Relaxed crystal structures

Tb2Ir3Si (P63/mmc), relaxed in r2SCAN:
{"group": "P6_3/mmc", "cell": {"a": 5.526, "c": 7.852}, "sites": [["Tb", "4f", "1/3", "2/3", 0.0639], ["Ir", "6h", 0.8321, 0.6642, 0.25], ["Si", "2a", 0, 0, 0]]}

TbIrSi (Pnma), relaxed in r2SCAN:
{"group": "Pnma", "cell": {"a": 6.906, "b": 4.247, "c": 7.349}, "sites": [["Tb", "4c", -0.003, 0.25, 0.6858], ["Ir", "4c", 0.1541, 0.25, 0.0683], ["Si", "4c", 0.3012, 0.25, 0.3912]]}

TbIrSi (Pnma), relaxed in PBEsol:
{"group": "Pnma", "cell": {"a": 6.869, "b": 4.225, "c": 7.272}, "sites": [["Tb", "4c", -0.0039, 0.25, 0.6836], ["Ir", "4c", 0.1535, 0.25, 0.0686], ["Si", "4c", 0.2999, 0.25, 0.3897]]}

TbIr2Si2 (P4/nmm), relaxed in r2SCAN:
{"group": "P4/nmm", "origin": 2, "cell": {"a": 4.112, "c": 9.812}, "sites": [["Tb", "2c", 0.25, 0.25, 0.7458], ["Ir", "2a", 0.75, 0.25, 0], ["Ir", "2c", 0.25, 0.25, 0.3712], ["Si", "2b", 0.75, 0.25, 0.5], ["Si", "2c", 0.25, 0.25, 0.1304]]}

SrIr2Si2 (P4/nmm), relaxed in r2SCAN:
{"group": "P4/nmm", "origin": 2, "cell": {"a": 4.173, "c": 10.11}, "sites": [["Sr", "2c", 0.25, 0.25, 0.7478], ["Ir", "2a", 0.75, 0.25, 0], ["Ir", "2c", 0.25, 0.25, 0.3757], ["Si", "2b", 0.75, 0.25, 0.5], ["Si", "2c", 0.25, 0.25, 0.1227]]}

SrTbIr4 (R-3m), relaxed in r2SCAN:
{"group": "R-3m", "cell": {"a": 5.402, "c": 26.312}, "sites": [["Sr", "6c", 0, 0, 0.3145], ["Tb", "6c", 0, 0, 0.1888], ["Ir", "3a", 0, 0, 0], ["Ir", "3b", 0, 0, 0.5], ["Ir", "18h", 0.5035, 0.4965, 0.2462]]}

BaTb2Ir6 (P-3m1), relaxed in r2SCAN:
{"group": "P-3m1", "cell": {"a": 5.404, "c": 13.319}, "sites": [["Ba", "2d", "1/3", "2/3", 0.0376], ["Tb", "2d", "1/3", "2/3", 0.2927], ["Tb", "2c", 0, 0, 0.3779], ["Ir", "1a", 0, 0, 0], ["Ir", "2d", "1/3", "2/3", 0.6607], ["Ir", "3f", 0.5, 0, 0.5], ["Ir", "6i", 0.8368, 0.1632, 0.1827]]}

BaTb2Rh3Ir3 (P-3m1), relaxed in r2SCAN:
{"group": "P-3m1", "cell": {"a": 5.399, "c": 13.221}, "sites": [["Ba", "2d", "1/3", "2/3", 0.0379], ["Tb", "2d", "1/3", "2/3", 0.2927], ["Tb", "2c", 0, 0, 0.3766], ["Ir", "1a", 0, 0, 0], ["Ir", "2d", "1/3", "2/3", 0.6613], ["Ir", "3f", 0.5, 0, 0.5], ["Rh", "6i", 0.837, 0.163, 0.1815]]}

Ba4Tb8Rh12Ir11 (P2/m), relaxed in r2SCAN:
{"group": "P2/m", "cell": {"a": 9.261, "b": 5.364, "c": 13.49, "beta": 89.99}, "sites": [["Ba", "2n", 0.1749, 0.5, 0.04], ["Ba", "2m", 0.6624, 0, 0.0455], ["Tb", "2n", 0.1645, 0.5, 0.2938], ["Tb", "2m", 0.6694, 0, 0.2968], ["Tb", "2m", 0.0012, 0, 0.3768], ["Tb", "2n", 0.4994, 0.5, 0.3815], ["Ir", "1a", 0, 0, 0], ["Ir", "2n", 0.1637, 0.5, 0.6611], ["Ir", "2m", 0.6698, 0, 0.6577], ["Ir", "1f", 0, 0.5, 0.5], ["Ir", "1g", 0.5, 0, 0.5], ["Ir", "4o", 0.2492, 0.2516, 0.5009], ["Rh", "4o", 0.9187, 0.2477, 0.1794], ["Rh", "4o", 0.4187, 0.7447, 0.1917], ["Rh", "2m", 0.1659, 0, 0.1796], ["Rh", "2n", 0.6631, 0.5, 0.1901]]}

Ba4Tb8Rh14Ir9 (P2/m), relaxed in r2SCAN:
{"group": "P2/m", "cell": {"a": 9.26, "b": 5.359, "c": 13.488, "beta": 89.84}, "sites": [["Ba", "2n", 0.1749, 0.5, 0.0401], ["Ba", "2m", 0.6622, 0, 0.0454], ["Tb", "2n", 0.1635, 0.5, 0.2939], ["Tb", "2m", 0.6685, 0, 0.2967], ["Tb", "2m", -0.0009, 0, 0.3767], ["Tb", "2n", 0.4975, 0.5, 0.3815], ["Ir", "1a", 0, 0, 0], ["Ir", "2n", 0.1649, 0.5, 0.6609], ["Ir", "2m", 0.6723, 0, 0.6572], ["Rh", "1f", 0, 0.5, 0.5], ["Rh", "1g", 0.5, 0, 0.5], ["Ir", "4o", 0.2493, 0.252, 0.5009], ["Rh", "4o", 0.9182, 0.2478, 0.1791], ["Rh", "4o", 0.4184, 0.7448, 0.192], ["Rh", "2m", 0.1655, 0, 0.1807], ["Rh", "2n", 0.663, 0.5, 0.1908]]}

TbIr3B2 (P6/mmm), relaxed in r2SCAN:
{"group": "P6/mmm", "cell": {"a": 5.445, "c": 3.125}, "sites": [["Tb", "1a", 0, 0, 0], ["Ir", "3g", 0.5, 0, 0.5], ["B", "2c", "1/3", "2/3", 0]]}

Ba4Tb8Rh14Ir9 (P2/m), relaxed in r2SCAN:
{"group": "P2/m", "cell": {"a": 9.359, "b": 5.342, "c": 13.255, "beta": 90.5}, "sites": [["Tb", "2n", 0.1609, 0.5, 0.0469], ["Ba", "2m", 0.6607, 0, 0.0399], ["Ba", "2n", 0.1605, 0.5, 0.2913], ["Tb", "2m", 0.6659, 0, 0.2915], ["Tb", "2m", 0.0012, 0, 0.3741], ["Tb", "2n", 0.4927, 0.5, 0.3777], ["Rh", "1a", 0, 0, 0], ["Ir", "2n", 0.1797, 0.5, 0.6688], ["Ir", "2m", 0.6591, 0, 0.6614], ["Ir", "1f", 0, 0.5, 0.5], ["Rh", "1g", 0.5, 0, 0.5], ["Ir", "4o", 0.2481, 0.2429, 0.5073], ["Rh", "4o", 0.9125, 0.2517, 0.1637], ["Rh", "4o", 0.4165, 0.7449, 0.1795], ["Rh", "2m", 0.1646, 0, 0.1674], ["Rh", "2n", 0.6587, 0.5, 0.1749]]}
